Relaxed structures from a DFT study of interstitial H near the interface of amorphous HfO2 on amorphous InGa3Zn2O8

They can include metastable forms and reference structures, such as a clean host or a free molecule. Learned potentials proposed many of the starting structures, and made any amorphous part.

A periodic cell (Ga30HHf40In10O160Zn20, charge -1), relaxed in r2SCAN:
261
Lattice="11 0 0 0 11 0 0 0 25.96" pbc="T T T"
O 6.236 8.399 0.012
Ga 0.864 4.824 0.172
O 0.637 1.335 0.403
Ga 1.79 9.366 0.559
O 4.282 10.992 0.67
O 4.498 5.731 0.753
O 10.267 5.83 0.934
O 0.446 8.118 0.856
O 3.418 8.453 0.915
Zn 4.777 1.887 0.996
In 9.749 2.448 1.108
O 7.703 9.961 1.285
Zn 7.293 0.849 1.692
O 1.818 5.523 1.653
O 7.17 5.856 1.698
Zn 7.067 7.974 1.769
In 9.788 9.801 1.808
O 1.056 10.383 1.957
Ga 1.41 1.306 2.145
O 6.221 2.632 2.143
Zn 5.692 4.579 2.074
Ga 4.496 9.78 2.094
O 3.163 2.041 2.187
Ga 0.497 6.781 2.255
O 8.996 7.778 2.347
O 0.59 3.054 2.386
O 9.337 0.857 2.469
Ga 8.877 5.631 2.539
In 3.455 6.773 2.468
O 8.9 3.739 2.567
Zn 2.622 3.855 2.704
O 5.224 8.092 2.853
O 5.773 0.07 2.974
O 1.699 7.862 3.149
O 4.225 4.915 3.384
O 3.35 10.173 3.493
Zn 7.541 2.883 3.631
O 10.579 5.818 3.552
Zn 4.053 1.022 3.72
Ga 1.502 9.673 3.734
Ga 0.142 4.088 3.886
O 10.293 9.652 3.972
O 1.166 0.789 4.069
O 8.166 6.066 4.3
In 10.074 0.808 4.505
In 9.039 7.974 4.5
Ga 6.732 10.687 4.478
O 1.878 4.298 4.562
Ga 5.426 7.921 4.712
O 7.083 8.921 4.7
O 8.005 1.017 4.931
O 3.459 6.928 4.871
O 10.226 2.995 5.045
O 6.585 3.593 5.096
Ga 3.445 5.077 5.168
O 3.669 2.019 5.258
Ga 7.195 5.221 5.564
O 1.602 9.348 5.588
O 5.878 6.475 5.713
O 5.839 0.295 5.967
In 1.878 1.321 6.019
Ga 2.735 8.049 6.121
Zn 5.043 2.945 6.182
O 4.543 8.745 6.328
O 10.802 0.372 6.547
O 9.725 7.937 6.46
Zn 0.005 9.355 6.692
Ga 7.446 1.162 6.769
Ga 10.406 3.447 6.819
O 4.051 4.571 6.84
Ga 4.689 10.439 7.105
O 1.022 2.706 7.328
O 7.916 5.239 7.285
O 10.502 5.192 7.329
O 2.985 0.098 7.404
Zn 5.639 7.283 7.402
O 6.305 2.379 7.57
O 9.068 2.356 7.591
Ga 9.098 6.671 7.646
O 1.982 7.462 7.682
O 8.31 10.804 7.761
Ga 9.933 0.651 8.232
O 7.386 7.711 8.204
Zn 0.887 5.915 8.338
O 5.767 10.48 8.575
In 7.667 3.664 8.702
O 0.329 9.902 8.661
Ga 4.142 4.713 8.794
Ga 7.412 9.483 8.829
O 4.514 6.725 8.857
Ga 2.135 10.439 8.922
Zn 1.694 2.724 9.052
O 3.713 2.897 9.101
Zn 5.454 1.598 9.16
O 10.17 6.974 9.248
Ga 2.826 7.459 9.401
O 3.441 9.258 9.466
O 5.958 4.681 9.55
O 2.357 5.531 9.6
O 1.858 0.825 10.058
O 9.92 1.07 10.065
O 7.158 2.11 10.106
Ga 10.675 8.78 10.056
O 8.876 9.443 10.119
In 6.278 6.693 10.159
O 6.343 8.886 10.44
O 8.822 4.244 10.473
O 1.363 7.942 10.549
Ga 4.805 9.955 10.612
O 4.793 0.765 10.728
Ga 9.496 5.957 10.735
O 1.115 3.29 10.766
Ga 8.306 0.97 11.001
O 8.089 6.989 11.136
In 3.296 2.078 11.164
Zn 0.419 0.438 11.322
Ga 1.865 4.903 11.514
Zn 7.252 3.482 11.612
O 3.603 4.111 11.588
Ga 7.849 8.896 11.657
O 10.905 5.434 11.758
O 0.012 9.608 11.84
O 5.088 6.731 11.867
In 10.302 3.185 12.021
O 7.556 10.764 12.165
O 4.334 9.44 12.303
Ga 1.279 8.122 12.445
O 8.425 2.122 12.496
Ga 4.772 5.1 12.514
O 2.178 6.441 12.752
O 0.185 1.478 12.892
O 2.983 1.175 13.008
O 6.239 4.135 13.016
Zn 5.55 8.2 13.129
O 1.433 4.014 13.299
H 8.904 5.92 13.397
O 7.448 8.411 13.366
O 10.769 7.663 13.509
Zn 3.409 10.36 13.629
Zn 10.202 9.502 13.771
Hf 0.067 5.668 13.904
Hf 1.685 2.236 14.049
O 9.971 3.944 14
Hf 7.442 0.756 14.078
O 2.236 8.681 14.051
O 4.275 5.244 14.343
Zn 8.265 6.952 14.384
O 5.801 2.011 14.707
Hf 3.176 6.925 14.671
O 8.877 10.572 14.711
O 4.943 7.917 14.949
Hf 5.64 3.969 15.074
O 0.38 10.453 15.053
O 8.546 2.028 15.334
O 1.601 5.765 15.304
O 6.094 10.591 15.267
O 3.231 2.635 15.523
O 3.25 10.673 15.543
O 7.303 4.973 15.61
O 0.689 1.914 15.787
O 10.059 5.86 15.763
Hf 9.143 3.986 15.856
Hf 10.029 0.722 16.01
Hf 4.642 0.988 16.102
O 7.912 7.778 16.104
Hf 1.625 9.395 16.153
Hf 6.166 8.816 16.404
O 2.776 7.642 16.603
O 0.052 8.038 16.763
O 0.005 3.954 17.042
O 5.431 3.908 17.085
Hf 0.685 6.118 17.073
Hf 1.903 2.905 17.187
O 10.061 10.304 17.474
O 5.991 1.157 17.611
O 5.499 7.122 17.558
Hf 9.158 8.385 17.67
O 9.625 1.764 17.825
O 8.45 4.182 17.774
Hf 6.855 5.55 17.815
O 3.537 1.773 17.889
O 7.5 9.594 17.875
O 4.951 9.655 17.924
O 2.147 10.034 17.925
O 2.202 4.771 18.004
Hf 3.716 8.01 18.437
O 1.11 1.728 18.645
O 8.262 6.767 18.672
Hf 5.309 2.769 18.827
Hf 10.094 3.564 18.903
O 10.774 5.671 18.913
O 1.691 7.448 19.008
Hf 10.093 0.349 19.204
Hf 6.428 10.852 19.178
Hf 2.703 0.422 19.329
O 6.134 4.686 19.473
O 10.143 8.364 19.514
O 3.867 6.364 19.661
O 6.951 2.038 19.8
Hf 1.803 5.556 19.919
O 4.663 0.884 19.996
O 3.292 9.36 20.101
O 8.373 10.74 20.08
O 0.776 10.724 20.196
O 0.768 3.834 20.345
O 8.919 4.469 20.32
O 9.878 2.006 20.432
O 4.184 3.391 20.432
Hf 9.471 6.456 20.438
Hf 0.968 8.71 20.489
O 6.14 9.684 20.896
O 2.395 1.504 21.162
Hf 4.755 5.274 21.187
Hf 7.607 3.233 21.265
O 0.41 6.735 21.271
O 8.051 7.635 21.314
Hf 0.584 2.193 21.495
O 2.673 5.558 21.751
Hf 8.093 9.586 21.774
Hf 4.385 9.006 21.869
O 10.249 9.399 21.922
Hf 4.229 1.96 22
O 6.649 4.874 22.011
O 5.283 7.136 22.016
O 2.282 8.404 22.142
O 6.235 2.112 22.508
O 9.14 5.721 22.542
O 4.278 10.923 22.538
O 8.715 2.746 22.904
O 4.247 3.931 22.905
Hf 7.229 6.658 22.962
O 0.512 3.397 23.102
Hf 1.634 6.735 23.066
O 0.425 0.883 23.231
O 7.104 8.713 23.436
O 8.652 10.718 23.461
Hf 10.643 10.109 23.714
Hf 9.711 4.284 23.799
O 3.187 1.679 24.022
O 0.355 8.184 23.982
O 4.237 8.886 24.026
Hf 7.113 2.205 24.402
O 3.088 6.319 24.415
O 0.297 5.758 24.495
O 5.776 5.943 24.48
Hf 3.941 10.83 24.567
O 6.092 0.302 24.714
Hf 1.286 2.12 24.665
Hf 4.139 4.454 24.779
O 8.388 6.762 24.785
O 8.037 3.981 24.965
O 1.927 10.312 24.97
Hf 7.486 9.903 25.111
O 5.437 2.998 25.409
Hf 10.182 7.333 25.381
Hf 4.605 7.427 25.371
O 10.675 3.47 25.508
O 2.328 3.787 25.471
O 9.595 9.416 25.479
Zn 7.232 5.497 25.797
O 8.227 1.347 25.896

A periodic cell (Ga30HHf40In10O160Zn20, net moment 1 μB), relaxed in r2SCAN:
261
Lattice="11 0 0 0 11 0 0 0 25.96" pbc="T T T"
Ga 0.86 4.84 0.21
O 0.626 1.328 0.37
Ga 1.814 9.348 0.549
O 4.516 5.733 0.719
O 4.274 10.986 0.651
O 0.558 8.025 0.797
O 3.456 8.454 0.903
Zn 4.766 1.886 0.99
O 10.267 5.824 0.955
In 9.723 2.44 1.089
O 7.684 9.964 1.321
Zn 7.277 0.856 1.719
O 1.833 5.506 1.685
O 7.175 5.866 1.71
Zn 7.079 7.971 1.79
In 9.779 9.822 1.829
O 1.031 10.358 1.924
Ga 1.396 1.294 2.123
O 6.223 2.614 2.131
Zn 5.721 4.567 2.102
Ga 4.498 9.773 2.089
O 3.152 2.025 2.167
Ga 0.507 6.776 2.272
O 9.042 7.789 2.316
O 0.584 3.041 2.367
O 9.334 0.863 2.462
O 8.885 3.72 2.549
Ga 8.892 5.604 2.528
In 3.466 6.765 2.463
Zn 2.636 3.836 2.702
O 5.231 8.077 2.848
O 5.76 0.056 2.978
O 1.706 7.861 3.154
O 4.241 4.9 3.371
O 3.336 10.165 3.47
Zn 7.559 2.84 3.632
O 10.586 5.801 3.562
Zn 4.048 1.008 3.7
Ga 1.497 9.668 3.728
Ga 0.166 4.072 3.88
O 1.173 0.764 4.048
O 10.31 9.646 3.983
O 8.167 6.058 4.278
In 10.084 0.802 4.501
In 9.062 7.953 4.483
Ga 6.743 10.654 4.462
O 1.898 4.264 4.563
Ga 5.452 7.883 4.702
O 7.103 8.888 4.681
O 8.01 0.997 4.911
O 3.464 6.896 4.866
O 10.23 2.971 5.021
O 6.599 3.56 5.089
Ga 3.467 5.047 5.163
O 3.69 1.988 5.251
Ga 7.213 5.19 5.542
O 1.621 9.334 5.593
O 5.885 6.431 5.708
O 5.877 0.242 5.98
In 1.906 1.271 6.006
Ga 2.752 8.028 6.111
Zn 5.065 2.909 6.164
O 4.57 8.696 6.333
O 9.722 7.921 6.458
O 10.816 0.349 6.552
Ga 7.458 1.133 6.747
Zn 0.004 9.341 6.664
Ga 10.44 3.404 6.79
O 4.074 4.532 6.847
Ga 4.734 10.386 7.103
O 1.067 2.693 7.303
O 7.927 5.193 7.272
O 10.531 5.162 7.261
O 3.039 0.049 7.393
Zn 5.634 7.233 7.398
O 6.31 2.334 7.575
O 9.091 2.324 7.573
Ga 9.133 6.604 7.598
O 2.039 7.429 7.701
O 8.308 10.771 7.763
Ga 9.927 0.637 8.213
Zn 0.956 5.86 8.223
O 7.384 7.637 8.242
O 5.759 10.39 8.628
In 7.698 3.607 8.675
O 0.395 9.836 8.65
Ga 4.204 4.662 8.775
Ga 7.444 9.427 8.804
O 4.547 6.652 8.891
Ga 2.195 10.359 8.882
Zn 1.751 2.66 9.021
Zn 5.457 1.552 9.166
O 3.761 2.87 9.156
O 10.206 6.899 9.202
Ga 2.847 7.399 9.435
O 6.016 4.607 9.625
O 2.363 5.47 9.59
O 3.453 9.188 9.564
O 1.952 0.785 9.981
Ga 10.738 8.684 9.983
O 9.906 1.014 10.062
O 7.189 2.024 10.084
In 6.343 6.646 10.145
O 8.96 9.338 10.071
O 8.868 4.155 10.474
O 6.436 8.837 10.494
O 1.346 7.848 10.608
Ga 4.874 9.918 10.614
Ga 9.583 5.864 10.652
O 4.865 0.738 10.793
O 1.124 3.159 10.771
Ga 8.3 0.898 11.025
Zn 0.491 0.45 11.148
In 3.317 2.016 11.2
O 8.176 6.863 11.206
Ga 1.844 4.829 11.386
Zn 7.168 3.442 11.528
Ga 7.985 8.83 11.607
O 3.538 4.053 11.693
O 10.989 5.357 11.703
O 5.147 6.695 11.877
O 0.072 9.614 11.864
In 10.246 3.142 11.996
O 7.786 10.601 12.263
O 4.514 9.446 12.356
O 8.286 2.063 12.525
Ga 4.743 5.078 12.521
Ga 1.149 8.073 12.494
O 10.971 1.315 12.834
O 2.113 6.351 12.835
O 2.804 0.971 12.928
O 6.245 4.137 12.987
H 7.715 7.103 12.976
Zn 5.577 8.115 13.169
O 7.612 8.013 13.326
O 1.298 3.744 13.354
O 10.607 7.439 13.439
Zn 10.351 10.455 13.456
Zn 3.439 10.259 13.622
O 9.709 4.191 13.806
Hf 0.26 5.511 13.868
Hf 7.419 0.839 14.117
Hf 1.564 1.969 14.107
O 2.127 8.645 14.057
O 4.298 5.265 14.37
O 5.733 2.033 14.726
Hf 3.167 6.931 14.716
Zn 9.256 7.662 14.791
O 8.907 10.66 14.76
O 4.921 7.961 14.965
Hf 5.721 4.029 15.052
O 0.504 10.778 15.061
O 6.117 10.608 15.264
O 8.476 2.134 15.353
O 1.659 5.681 15.373
O 3.041 2.464 15.507
O 3.29 10.598 15.526
O 7.315 5.071 15.593
O 10.09 5.944 15.627
O 0.415 2.175 15.779
Hf 9.121 4.103 15.807
Hf 9.943 0.843 16.127
Hf 4.593 0.998 16.128
O 7.979 7.985 16.132
Hf 1.577 9.477 16.15
Hf 6.146 8.881 16.449
O 2.688 7.683 16.607
O 10.95 8.122 16.663
O 5.398 3.942 17.038
O 10.957 4.123 17.055
Hf 0.687 6.218 17.096
Hf 1.825 2.998 17.164
O 5.476 7.181 17.541
O 10.093 10.392 17.533
O 5.941 1.201 17.623
O 8.429 4.272 17.712
Hf 6.83 5.613 17.818
Hf 9.111 8.522 17.799
O 9.515 1.842 17.895
O 3.487 1.876 17.899
O 4.908 9.715 17.917
O 7.454 9.69 17.949
O 2.125 10.122 17.893
O 2.18 4.839 18.017
Hf 3.672 8.078 18.446
O 1.033 1.795 18.578
O 8.221 6.85 18.67
Hf 5.266 2.84 18.816
Hf 10.049 3.655 18.902
O 10.738 5.773 18.902
O 1.64 7.519 18.977
Hf 10.072 0.441 19.278
Hf 2.66 0.508 19.334
Hf 6.403 10.957 19.256
O 6.058 4.767 19.428
O 10.134 8.436 19.562
O 3.829 6.463 19.685
O 6.912 2.092 19.801
Hf 1.775 5.63 19.933
O 4.617 0.934 19.999
O 3.24 9.418 20.094
O 8.363 10.814 20.135
O 8.831 4.53 20.248
O 0.772 10.789 20.188
O 0.715 3.916 20.321
O 4.172 3.443 20.438
O 9.84 2.103 20.482
Hf 9.458 6.495 20.453
Hf 0.967 8.775 20.534
O 6.137 9.755 20.954
O 2.347 1.623 21.138
Hf 4.735 5.32 21.197
Hf 7.62 3.249 21.297
O 0.408 6.789 21.268
O 8.049 7.686 21.308
Hf 0.545 2.316 21.55
O 2.651 5.585 21.753
Hf 8.111 9.626 21.824
Hf 4.361 9.042 21.875
O 10.275 9.476 21.937
Hf 4.197 2.015 22.015
O 6.639 4.894 21.982
O 5.295 7.18 22.017
O 2.277 8.432 22.16
O 9.142 5.71 22.45
O 6.22 2.134 22.496
O 4.202 10.962 22.515
O 4.241 3.977 22.908
Hf 7.242 6.669 22.945
O 8.691 2.827 22.957
O 0.464 3.498 23.134
Hf 1.622 6.75 23.093
O 0.421 0.942 23.23
O 7.231 8.69 23.503
O 8.676 10.761 23.495
Hf 10.669 10.151 23.755
Hf 9.63 4.407 23.905
O 3.159 1.716 24.016
O 0.304 8.191 23.958
O 4.284 8.922 24.012
Hf 7.095 2.19 24.407
O 3.107 6.363 24.4
O 0.311 5.787 24.526
O 5.801 5.959 24.458
Hf 3.91 10.859 24.556
O 6.058 0.3 24.669
Hf 1.258 2.189 24.667
O 8.498 6.502 24.716
Hf 4.139 4.481 24.803
O 1.907 10.276 24.937
O 8.019 3.905 25.095
Hf 7.495 9.967 25.16
O 5.413 2.99 25.393
Hf 10.184 7.355 25.408
Hf 4.642 7.454 25.36
O 10.665 3.493 25.526
O 2.325 3.824 25.477
O 9.602 9.407 25.513
Zn 7.185 5.471 25.819
O 8.198 1.251 25.871
O 6.301 8.379 25.956

A periodic cell (Ga30HHf40In10O160Zn20, charge -1), relaxed in r2SCAN:
261
Lattice="11 0 0 0 11 0 0 0 25.96" pbc="T T T"
Ga 0.855 4.832 0.213
O 0.627 1.324 0.358
Ga 1.816 9.338 0.543
O 4.269 10.985 0.638
O 4.513 5.726 0.7
O 0.591 7.986 0.761
O 10.262 5.812 0.946
O 3.462 8.453 0.892
Zn 4.765 1.883 0.993
In 9.715 2.441 1.085
O 7.677 9.963 1.312
Zn 7.277 0.857 1.721
O 1.833 5.5 1.681
O 7.171 5.869 1.704
Zn 7.08 7.973 1.792
In 9.772 9.83 1.831
O 1.019 10.347 1.905
Ga 1.39 1.291 2.117
O 6.226 2.611 2.118
Zn 5.736 4.561 2.127
Ga 4.498 9.773 2.083
O 3.146 2.024 2.155
Ga 0.504 6.772 2.265
O 9.056 7.79 2.292
O 0.576 3.043 2.352
O 9.325 0.867 2.455
O 8.87 3.719 2.537
Ga 8.889 5.599 2.525
In 3.463 6.766 2.468
Zn 2.642 3.832 2.7
O 5.231 8.076 2.837
O 5.751 0.054 2.97
O 1.698 7.865 3.139
O 4.242 4.904 3.363
O 3.324 10.164 3.451
Zn 7.567 2.819 3.64
O 10.584 5.797 3.553
Zn 4.038 1.003 3.698
Ga 1.485 9.669 3.724
Ga 0.169 4.069 3.877
O 1.171 0.765 4.03
O 10.313 9.649 3.972
O 8.159 6.068 4.262
In 10.083 0.804 4.505
O 1.902 4.263 4.549
In 9.068 7.956 4.479
Ga 6.74 10.661 4.457
Ga 5.455 7.893 4.697
O 7.107 8.893 4.657
O 8.002 1.014 4.898
O 3.452 6.896 4.858
O 10.223 2.976 5.015
O 6.578 3.576 5.06
O 3.688 1.99 5.243
Ga 3.468 5.048 5.164
Ga 7.208 5.195 5.531
O 1.618 9.334 5.586
O 5.879 6.437 5.699
O 5.882 0.24 5.98
In 1.904 1.272 6.007
Ga 2.751 8.03 6.11
Zn 5.065 2.911 6.158
O 4.57 8.698 6.326
O 10.822 0.358 6.549
O 9.721 7.931 6.454
Ga 7.464 1.137 6.747
Zn 0.005 9.349 6.669
Ga 10.44 3.412 6.787
O 4.073 4.532 6.848
Ga 4.735 10.387 7.104
O 10.529 5.176 7.241
O 1.075 2.715 7.295
O 7.918 5.199 7.261
O 3.039 0.051 7.395
Zn 5.636 7.235 7.396
O 6.311 2.34 7.567
O 9.095 2.329 7.575
Ga 9.132 6.608 7.591
O 2.039 7.435 7.705
O 8.315 10.777 7.764
Ga 9.934 0.645 8.223
Zn 0.959 5.859 8.211
O 7.384 7.642 8.245
O 5.759 10.395 8.633
In 7.697 3.615 8.669
O 0.392 9.845 8.654
Ga 4.203 4.658 8.776
Ga 7.447 9.434 8.806
O 4.549 6.648 8.891
Ga 2.196 10.36 8.884
Zn 1.745 2.652 9.021
Zn 5.459 1.543 9.159
O 3.76 2.862 9.157
O 10.208 6.901 9.2
Ga 2.85 7.399 9.438
O 2.361 5.469 9.59
O 3.456 9.189 9.571
O 6.013 4.598 9.65
O 1.956 0.782 9.994
Ga 10.738 8.681 9.977
O 9.904 1.03 10.083
O 7.188 2.021 10.077
In 6.349 6.646 10.142
O 8.962 9.348 10.079
O 8.866 4.155 10.485
O 6.437 8.838 10.504
Ga 9.585 5.865 10.646
O 1.348 7.853 10.613
Ga 4.875 9.919 10.619
O 4.884 0.738 10.809
O 1.119 3.154 10.776
Ga 8.284 0.888 11.025
Zn 0.488 0.454 11.156
In 3.329 2.014 11.193
O 8.181 6.865 11.215
Ga 1.841 4.827 11.378
Zn 7.145 3.442 11.511
Ga 7.989 8.827 11.61
O 3.535 4.054 11.696
O 10.992 5.363 11.705
O 5.155 6.697 11.883
O 0.078 9.623 11.877
In 10.23 3.132 11.976
O 7.783 10.594 12.279
O 4.505 9.445 12.363
O 8.262 2.059 12.53
Ga 4.745 5.079 12.514
Ga 1.149 8.084 12.496
O 2.114 6.367 12.844
O 2.819 0.988 12.94
O 10.977 1.325 12.859
O 6.239 4.13 12.995
H 7.706 7.097 12.967
Zn 5.576 8.119 13.17
O 7.608 8.001 13.336
O 1.319 3.768 13.359
O 10.609 7.448 13.448
Zn 10.341 10.457 13.458
Zn 3.432 10.266 13.624
O 9.72 4.18 13.805
Hf 0.256 5.517 13.86
Hf 7.418 0.842 14.113
Hf 1.577 2 14.097
O 2.127 8.651 14.071
O 4.289 5.264 14.367
O 5.735 2.029 14.73
Hf 3.162 6.928 14.711
Zn 9.236 7.665 14.775
O 8.892 10.657 14.769
Hf 5.704 4.024 15.048
O 4.917 7.959 14.97
O 0.47 10.733 15.079
O 6.104 10.605 15.271
O 8.487 2.135 15.352
O 1.653 5.683 15.371
O 3.061 2.487 15.509
O 3.276 10.611 15.531
O 7.298 5.07 15.591
O 10.079 5.948 15.624
O 0.451 2.135 15.788
Hf 9.107 4.111 15.793
Hf 9.943 0.834 16.125
Hf 4.593 0.997 16.127
O 7.972 7.983 16.133
Hf 1.576 9.467 16.148
Hf 6.14 8.878 16.448
O 2.686 7.672 16.612
O 10.948 8.116 16.679
O 5.396 3.935 17.042
O 10.95 4.108 17.038
Hf 0.679 6.211 17.088
Hf 1.829 2.988 17.164
O 5.471 7.175 17.545
O 10.072 10.387 17.54
O 5.939 1.194 17.625
O 8.424 4.266 17.706
Hf 6.823 5.605 17.815
Hf 9.106 8.514 17.798
O 9.517 1.836 17.896
O 3.484 1.866 17.9
O 4.902 9.708 17.92
O 2.12 10.113 17.897
O 2.172 4.832 18.013
O 7.445 9.679 17.956
Hf 3.667 8.071 18.445
O 1.032 1.79 18.586
O 8.216 6.84 18.667
Hf 5.264 2.832 18.817
Hf 10.046 3.648 18.89
O 10.733 5.763 18.893
O 1.637 7.513 18.981
Hf 10.07 0.437 19.28
Hf 2.657 0.499 19.334
Hf 6.4 10.95 19.258
O 6.054 4.76 19.429
O 10.129 8.426 19.563
O 3.824 6.452 19.683
O 6.911 2.085 19.799
Hf 1.771 5.624 19.929
O 4.615 0.927 19.999
O 3.237 9.411 20.095
O 8.361 10.809 20.136
O 8.826 4.522 20.237
O 0.77 10.781 20.189
O 0.709 3.912 20.314
O 4.167 3.437 20.436
Hf 9.455 6.485 20.448
O 9.832 2.1 20.483
Hf 0.962 8.767 20.534
O 6.136 9.748 20.957
O 2.344 1.619 21.137
Hf 4.731 5.311 21.199
Hf 7.621 3.242 21.294
O 0.404 6.779 21.263
O 8.047 7.678 21.3
Hf 0.54 2.314 21.546
O 2.645 5.575 21.749
Hf 8.115 9.616 21.822
Hf 4.357 9.035 21.875
O 10.277 9.47 21.933
Hf 4.192 2.01 22.016
O 6.637 4.886 21.978
O 5.295 7.173 22.009
O 2.272 8.422 22.158
O 9.139 5.699 22.436
O 6.217 2.127 22.487
O 4.194 10.956 22.508
O 4.24 3.974 22.906
Hf 7.243 6.66 22.941
O 8.685 2.826 22.959
O 0.456 3.498 23.126
Hf 1.616 6.739 23.093
O 0.417 0.938 23.223
O 7.244 8.679 23.501
O 8.68 10.754 23.488
Hf 10.674 10.143 23.754
Hf 9.62 4.409 23.911
O 0.29 8.177 23.945
O 3.153 1.709 24.008
O 4.287 8.916 24.005
Hf 7.089 2.182 24.404
O 5.805 5.954 24.447
O 3.109 6.363 24.387
O 0.307 5.779 24.522
Hf 3.903 10.852 24.552
O 6.054 0.289 24.651
Hf 1.253 2.188 24.66
O 8.505 6.468 24.704
Hf 4.138 4.479 24.807
O 1.899 10.26 24.922
O 8.015 3.891 25.103
Hf 7.496 9.969 25.159
O 5.407 2.98 25.379
Hf 10.179 7.35 25.409
Hf 4.645 7.448 25.36
O 10.662 3.486 25.518
O 2.32 3.823 25.465
O 9.605 9.4 25.509
Zn 7.177 5.459 25.819
O 8.194 1.232 25.853
O 6.309 8.37 25.943
